Relaxed surfaces of CrTa11N12 (P-62m)

Miller indices refer to the conventional cell with roughly a = 5.2 Å, c = 11.6 Å. A slab's termination, or an adsorbate's site, needn't be the most stable one. Unless it was free, the lattice is the bulk crystal's, which may come from another functional.

A (10-14) slab (6 Cr, 72 N and 66 Ta atoms), relaxed in r2SCAN:
144
Lattice="5.1746 0 0 0 21.3714 0 0 0 29.0215" pbc="T T F"
N 1.607 0.59 7.543
N 4.185 5.982 7.626
N 1.546 11.221 7.592
N 4.207 16.61 7.554
Ta 5.118 4.349 8.105
Ta 5.16 14.982 8.129
Ta 2.554 20.328 8.103
Ta 2.568 9.639 8.197
Ta 2.571 2.084 8.428
N 4.569 2.226 8.377
N 1.928 7.61 8.426
N 4.546 12.921 8.422
Ta 0.009 18.087 8.45
N 2.015 18.236 8.38
Ta 2.556 12.723 8.455
Cr 0.013 7.305 8.606
Ta 5.138 0.2 8.756
Ta 2.547 5.621 8.765
Ta 5.097 10.931 8.827
Ta 2.574 16.219 8.779
N 4.225 8.955 9.348
N 1.577 3.639 9.36
N 1.609 14.275 9.391
N 4.181 19.638 9.367
N 4.15 4.476 9.911
N 4.178 15.152 9.935
N 1.576 20.497 9.899
N 1.622 9.875 9.973
Ta 5.168 2.642 10.424
Ta 2.593 8.007 10.445
Ta 2.593 18.658 10.44
Ta 0.014 13.333 10.459
Ta 2.598 0.599 10.849
N 4.626 0.592 10.835
Ta 0.002 5.933 10.883
N 2.031 5.955 10.853
Cr 2.621 11.249 10.932
N 4.563 11.292 10.871
Ta 0.027 16.631 10.852
N 2.042 16.609 10.861
Ta 2.578 3.905 11.236
Ta 0.009 9.267 11.24
Ta 0.003 19.921 11.245
Ta 2.604 14.579 11.259
N 1.573 2.08 11.803
N 4.171 7.43 11.814
N 1.624 12.715 11.785
N 4.172 18.088 11.821
N 4.156 2.886 12.327
N 1.576 8.247 12.343
N 1.578 18.911 12.34
N 4.208 13.632 12.385
Ta 0.002 1.059 12.876
Ta 2.589 6.413 12.882
Ta 0.009 11.773 12.87
Ta 2.592 17.091 12.894
Ta 0.002 4.356 13.296
N 2.033 4.362 13.287
Ta 2.592 9.718 13.298
N 4.62 9.724 13.286
N 1.964 15.05 13.294
Ta 2.594 20.384 13.292
N 4.622 20.382 13.295
Cr 0.007 14.982 13.425
Ta 2.592 2.312 13.693
Ta 0.004 7.673 13.701
Ta 2.597 13.029 13.683
Ta 0.007 18.341 13.713
N 4.163 5.84 14.249
N 1.58 11.197 14.242
N 4.2 16.47 14.229
N 1.579 0.483 14.254
N 4.168 1.299 14.781
N 1.576 6.657 14.773
N 4.166 12.014 14.769
N 1.613 17.398 14.794
Ta 2.592 4.823 15.322
Ta 0.004 10.185 15.329
Ta 2.594 15.527 15.31
Ta 0.01 20.839 15.34
Cr 2.594 18.886 15.598
Ta 0.005 2.779 15.725
N 2.033 2.773 15.736
Ta 2.589 8.141 15.727
N 4.62 8.134 15.736
Ta 0.007 13.485 15.731
N 2.035 13.486 15.727
N 4.551 18.818 15.729
Ta 0.002 6.083 16.14
Ta 2.589 11.438 16.147
Ta 0.005 16.777 16.129
Ta 2.596 0.724 16.152
N 1.62 20.237 16.638
N 4.164 4.25 16.679
N 1.569 9.611 16.696
N 4.165 14.957 16.683
N 1.583 5.067 17.209
N 4.16 10.417 17.219
N 1.585 15.78 17.202
N 4.211 21.153 17.238
Ta 2.596 3.229 17.783
Ta 5.165 8.592 17.787
Ta 2.591 13.947 17.778
Ta 0.017 19.29 17.764
Cr 0.033 1.248 18.091
Ta 2.589 6.564 18.14
N 1.975 1.205 18.152
N 4.619 6.542 18.169
Ta 0.01 11.897 18.174
N 2.039 11.905 18.188
Ta 2.614 17.237 18.171
N 4.629 17.259 18.162
Ta 0.005 4.49 18.578
Ta 2.58 9.855 18.599
Ta 0.006 15.21 18.583
Ta 2.601 20.536 18.564
N 4.209 2.622 19.05
N 1.563 8.021 19.112
N 4.163 13.371 19.124
N 1.591 18.716 19.088
N 4.197 19.593 19.632
N 1.637 3.541 19.675
N 4.164 8.857 19.663
N 1.594 14.23 19.656
Ta 2.51 1.566 20.195
Ta 5.161 17.649 20.244
Ta 5.134 6.876 20.258
Ta 2.551 12.296 20.267
Cr 2.6 5.192 20.417
N 4.515 4.886 20.597
N 1.982 10.27 20.646
Ta 5.159 10.413 20.594
N 4.603 15.633 20.643
Ta 2.596 15.781 20.573
N 1.959 20.947 20.601
Ta 5.143 21.145 20.567
Ta 5.156 2.857 20.826
Ta 2.53 8.148 20.918
Ta 5.141 13.54 20.92
Ta 2.572 18.886 20.894
N 4.133 1.275 21.43
N 1.598 6.515 21.396
N 4.194 11.906 21.48
N 1.619 17.258 21.469

A (11-20) slab (4 Cr, 48 N and 44 Ta atoms, net moment 0.3 μB), relaxed in r2SCAN with the first 48 atoms held:
96
Lattice="8.9681 0 0 0 11.6202 0 0 0 23.6779" pbc="T T F"
N 1.755 2.891 10.041
N 7.213 2.891 10.041
N 1.761 5.81 10.037
N 7.207 5.81 10.037
N 1.755 8.729 10.041
N 7.213 8.729 10.041
N 1.695 0 10.076
N 7.273 0 10.076
N 4.484 0 10.418
N 4.484 2.891 10.491
N 4.484 5.81 10.499
N 4.484 8.729 10.491
Cr 0 0 11.049
Ta 2.989 1.44 11.053
Ta 5.979 1.44 11.053
Ta 0 2.905 11.053
Ta 2.99 4.347 11.053
Ta 5.979 4.347 11.053
Ta 0 5.81 11.053
Ta 2.99 7.273 11.053
Ta 5.979 7.273 11.053
Ta 0 8.715 11.053
Ta 2.989 10.18 11.053
Ta 5.979 10.18 11.053
N 2.729 2.891 12.629
N 6.239 2.891 12.629
N 2.723 5.81 12.625
N 6.245 5.81 12.625
N 2.729 8.729 12.629
N 6.239 8.729 12.629
N 2.789 0 12.663
N 6.179 0 12.663
N 0 0 13.005
N 0 2.891 13.078
N 0 5.81 13.086
N 0 8.729 13.078
Cr 4.484 0 13.637
Ta 1.495 1.44 13.641
Ta 7.473 1.44 13.641
Ta 4.484 2.905 13.64
Ta 1.494 4.347 13.641
Ta 7.474 4.347 13.641
Ta 4.484 5.81 13.64
Ta 1.494 7.273 13.641
Ta 7.474 7.273 13.641
Ta 4.484 8.715 13.64
Ta 1.495 10.18 13.641
Ta 7.473 10.18 13.641
N 2.744 2.884 7.546
N 6.224 2.884 7.546
N 2.749 5.81 7.536
N 6.22 5.81 7.536
N 2.744 8.737 7.546
N 6.224 8.737 7.546
N 2.863 0 7.672
N 6.105 0 7.672
N 0 0 7.904
N 0 5.81 7.929
N 0 2.894 7.956
N 0 8.726 7.956
Ta 1.549 1.438 8.396
Ta 7.419 1.438 8.396
Ta 4.484 2.863 8.42
Ta 1.537 4.359 8.378
Ta 7.431 4.359 8.378
Ta 4.484 5.81 8.43
Ta 1.537 7.261 8.378
Ta 7.431 7.261 8.378
Ta 4.484 8.757 8.42
Ta 1.549 10.182 8.396
Ta 7.419 10.182 8.396
Cr 4.484 0 8.504
N 1.719 0 15.235
N 7.249 0 15.235
N 1.678 2.915 15.203
N 7.29 2.915 15.203
N 1.687 5.81 15.208
N 7.281 5.81 15.208
N 1.678 8.705 15.203
N 7.29 8.705 15.203
N 4.484 2.912 15.814
N 4.484 8.708 15.814
Cr 0 0 16.136
Ta 3.045 1.418 16.071
Ta 5.923 1.418 16.071
Ta 3.037 4.41 16.105
Ta 5.931 4.41 16.105
Ta 3.037 7.21 16.105
Ta 5.931 7.21 16.105
Ta 3.045 10.202 16.071
Ta 5.923 10.202 16.071
Ta 0 2.955 16.283
Ta 0 5.81 16.311
Ta 0 8.666 16.283
N 4.484 0 16.649
N 4.484 5.81 16.769

A (11-22) slab (6 Cr, 72 N and 66 Ta atoms, net moment 2.4 μB), relaxed in r2SCAN with the first 54 atoms held:
144
Lattice="8.9681 0 0 0 12.7202 0 0 0 28.8275" pbc="T T F"
Ta 4.484 4.804 11.923
Ta 0 11.164 11.923
N 1.761 1.511 12.177
N 7.207 1.511 12.177
N 2.789 7.855 12.212
N 6.179 7.855 12.212
Ta 1.495 6.142 12.519
Ta 7.473 6.142 12.519
N 0 7.716 12.525
Ta 2.99 12.481 12.51
Ta 5.979 12.481 12.51
N 4.484 1.323 12.599
Ta 0 1.098 13.105
Cr 4.484 7.459 13.102
N 1.755 4.175 13.368
N 7.213 4.175 13.368
N 2.729 10.511 13.357
N 6.239 10.511 13.357
Ta 2.99 2.434 13.701
Ta 5.979 2.434 13.701
Ta 1.495 8.773 13.691
Ta 7.473 8.773 13.691
N 4.484 3.993 13.779
N 0 10.328 13.768
Ta 0 3.751 14.287
Ta 4.484 10.112 14.287
N 2.723 0.458 14.541
N 6.245 0.458 14.541
N 1.695 6.803 14.576
N 7.273 6.803 14.576
Ta 2.989 5.09 14.883
Ta 5.979 5.09 14.883
N 4.484 6.664 14.888
Ta 1.494 11.428 14.873
Ta 7.474 11.428 14.873
N 0 0.271 14.962
Ta 4.484 0.045 15.468
Cr 0 6.407 15.465
N 2.729 3.123 15.732
N 6.239 3.123 15.732
N 1.755 9.458 15.721
N 7.213 9.458 15.721
Ta 1.494 1.382 16.064
Ta 7.474 1.382 16.064
N 0 2.94 16.142
Ta 2.989 7.721 16.055
Ta 5.979 7.721 16.055
N 4.484 9.275 16.131
Ta 4.484 2.699 16.65
Ta 0 9.059 16.65
N 2.789 5.75 16.939
N 6.179 5.75 16.939
N 1.761 12.126 16.904
N 7.207 12.126 16.904
N 1.763 3.428 7.467
N 7.205 3.428 7.467
N 2.799 9.688 7.626
N 6.169 9.688 7.626
Ta 3.008 1.945 7.947
Ta 5.96 1.945 7.947
N 4.484 3.443 7.986
Ta 1.436 8.307 7.985
Ta 7.532 8.307 7.985
N 0 9.825 8.013
Ta 0 3.278 8.344
Cr 4.484 9.728 8.468
N 1.811 6.369 8.596
N 7.157 6.369 8.596
N 2.712 12.692 8.557
N 6.256 12.692 8.557
Ta 2.947 4.586 8.918
Ta 6.021 4.586 8.918
Ta 1.552 10.923 8.931
Ta 7.416 10.923 8.931
N 0 12.406 9.048
N 4.484 6.069 9.067
Ta 0 5.892 9.484
Ta 4.484 12.274 9.493
N 2.719 2.592 9.862
N 6.249 2.592 9.862
N 1.683 8.911 9.915
N 7.285 8.911 9.915
Ta 1.476 0.797 10.144
Ta 7.492 0.797 10.144
N 0 2.385 10.181
Ta 3.016 7.157 10.196
Ta 5.952 7.157 10.196
N 4.484 8.762 10.156
Ta 4.484 2.173 10.758
Cr 0 8.48 10.777
N 2.718 5.214 10.996
N 6.25 5.214 10.996
N 1.769 11.556 10.988
N 7.199 11.556 10.988
Ta 1.479 3.485 11.33
Ta 7.489 3.485 11.33
Ta 3.002 9.823 11.328
Ta 5.966 9.823 11.328
N 0 5.068 11.378
N 4.484 11.404 11.375
Ta 2.997 10.377 17.24
Ta 5.971 10.377 17.24
Ta 1.5 4.031 17.259
Ta 7.469 4.031 17.259
N 0 5.601 17.259
N 4.484 11.943 17.31
Cr 4.484 5.453 17.771
Ta 0 11.687 17.874
N 1.708 2.039 18.108
N 7.26 2.039 18.108
N 2.763 8.396 18.101
N 6.205 8.396 18.101
Ta 2.996 0.318 18.406
Ta 5.972 0.318 18.406
Ta 1.499 6.666 18.414
Ta 7.469 6.666 18.414
N 4.484 1.854 18.474
N 0 8.211 18.473
Ta 0 1.623 19.154
Ta 4.484 8.017 19.163
N 2.74 11.056 19.237
N 6.228 11.056 19.237
N 1.79 4.679 19.275
N 7.178 4.679 19.275
Ta 3.065 2.985 19.567
Ta 5.903 2.985 19.567
Ta 1.512 9.329 19.589
Ta 7.456 9.329 19.589
N 0 10.836 19.815
Cr 0 4.41 20.035
Ta 4.484 10.677 20.199
N 2.781 1.056 20.442
N 6.187 1.056 20.442
N 1.699 7.382 20.433
N 7.269 7.382 20.433
N 4.484 4.257 20.53
Ta 1.536 12.111 20.638
Ta 7.432 12.111 20.638
Ta 3.011 5.735 20.661
Ta 5.957 5.735 20.661
N 0 0.647 20.924
N 4.484 7.046 20.913
Ta 4.484 0.431 21.232
Ta 0 6.799 21.212

A (11-24) slab (6 Cr, 72 N and 66 Ta atoms, net moment 2 μB), relaxed in r2SCAN with the first 48 atoms held:
144
Lattice="8.9681 0 0 0 15.5606 0 0 0 25.5349" pbc="T T F"
Ta 1.494 1.525 11.315
Ta 7.474 1.525 11.315
Ta 2.99 5.431 11.33
Ta 5.979 5.431 11.33
Ta 1.495 9.323 11.331
Ta 7.473 9.323 11.331
Ta 2.989 13.194 11.314
Ta 5.979 13.194 11.314
N 2.723 3.294 11.53
N 6.245 3.294 11.53
N 1.755 7.191 11.542
N 7.213 7.191 11.542
N 1.755 14.951 11.524
N 7.213 14.951 11.524
N 2.789 11.048 11.559
N 6.179 11.048 11.559
N 0 10.821 11.814
N 0 2.987 11.875
N 4.484 6.892 11.878
N 4.484 14.652 11.859
Ta 4.484 2.618 12.288
Ta 0 6.508 12.288
Cr 4.484 10.401 12.286
Ta 0 14.289 12.289
Ta 1.495 11.473 13.246
Ta 7.473 11.473 13.246
Ta 2.99 15.365 13.247
Ta 5.979 15.365 13.247
Ta 1.494 3.711 13.262
Ta 7.474 3.711 13.262
Ta 2.989 7.602 13.263
Ta 5.979 7.602 13.263
N 1.761 1.573 13.462
N 7.207 1.573 13.462
N 2.729 5.47 13.474
N 6.239 5.47 13.474
N 1.695 9.328 13.491
N 7.273 9.328 13.491
N 2.729 13.231 13.456
N 6.239 13.231 13.456
N 4.484 9.1 13.746
N 4.484 1.266 13.807
N 0 5.172 13.81
N 0 12.931 13.792
Ta 0 0.897 14.22
Ta 4.484 4.787 14.221
Cr 0 8.68 14.218
Ta 4.484 12.568 14.221
Ta 3.047 1.015 7.62
Ta 5.921 1.015 7.62
N 1.792 2.861 7.594
N 7.176 2.861 7.594
Ta 1.448 4.966 7.603
Ta 7.52 4.966 7.603
N 2.689 6.77 7.587
N 6.279 6.77 7.587
Ta 3.038 8.865 7.609
Ta 5.93 8.865 7.609
N 1.816 10.667 7.602
N 7.152 10.667 7.602
Ta 1.438 12.762 7.621
Ta 7.53 12.762 7.621
N 2.706 14.509 7.607
N 6.262 14.509 7.607
N 4.484 2.476 8.044
N 0 6.378 8.045
N 4.484 10.283 8.082
N 0 14.161 8.059
Ta 0 2.267 8.37
Ta 4.484 6.167 8.376
Ta 0 10.071 8.366
Cr 4.484 14.042 8.471
Ta 3.004 3.249 9.366
Ta 5.964 3.249 9.366
Ta 1.481 7.154 9.374
Ta 7.487 7.154 9.374
Ta 3.007 11.032 9.409
Ta 5.961 11.032 9.409
Ta 1.479 14.906 9.381
Ta 7.489 14.906 9.381
N 2.717 1.121 9.623
N 6.251 1.121 9.623
N 1.767 5.018 9.614
N 7.201 5.018 9.614
N 2.719 8.916 9.629
N 6.249 8.916 9.629
N 1.711 12.747 9.623
N 7.257 12.747 9.623
N 4.484 12.551 9.844
N 0 0.861 9.879
N 4.484 4.752 9.877
N 0 8.66 9.877
Cr 0 11.962 10.227
Ta 0 4.333 10.349
Ta 4.484 8.213 10.338
Ta 4.484 0.468 10.376
Ta 2.999 2.003 15.213
Ta 5.969 2.003 15.213
Ta 1.49 5.906 15.197
Ta 7.478 5.906 15.197
Ta 2.994 9.763 15.175
Ta 5.974 9.763 15.175
Ta 1.488 13.648 15.206
Ta 7.48 13.648 15.206
N 1.725 3.735 15.407
N 7.243 3.735 15.407
N 2.797 7.602 15.383
N 6.171 7.602 15.383
N 1.708 11.475 15.392
N 7.26 11.475 15.392
N 2.765 15.39 15.396
N 6.203 15.39 15.396
N 4.484 3.476 15.726
N 0 7.391 15.661
N 4.484 11.205 15.712
N 0 15.109 15.727
Cr 4.484 6.921 16.105
Ta 0 3 16.24
Ta 0 10.791 16.312
Ta 4.484 14.699 16.289
Ta 1.508 8.071 17.037
Ta 7.461 8.071 17.037
Ta 1.512 0.338 17.074
Ta 7.456 0.338 17.074
Ta 3.002 4.325 17.072
Ta 5.966 4.325 17.072
Ta 2.976 12.001 17.054
Ta 5.993 12.001 17.054
N 2.772 2.078 17.339
N 6.196 2.078 17.339
N 1.708 5.951 17.341
N 7.26 5.951 17.341
N 2.856 9.734 17.322
N 6.112 9.734 17.322
N 1.706 13.696 17.329
N 7.262 13.696 17.329
N 4.484 5.601 17.5
N 0 1.56 17.613
N 0 9.259 17.642
N 4.484 13.183 17.654
Cr 0 5.238 17.758
Ta 4.484 8.801 17.845
Ta 4.484 1.346 17.954
Ta 0 12.953 17.96
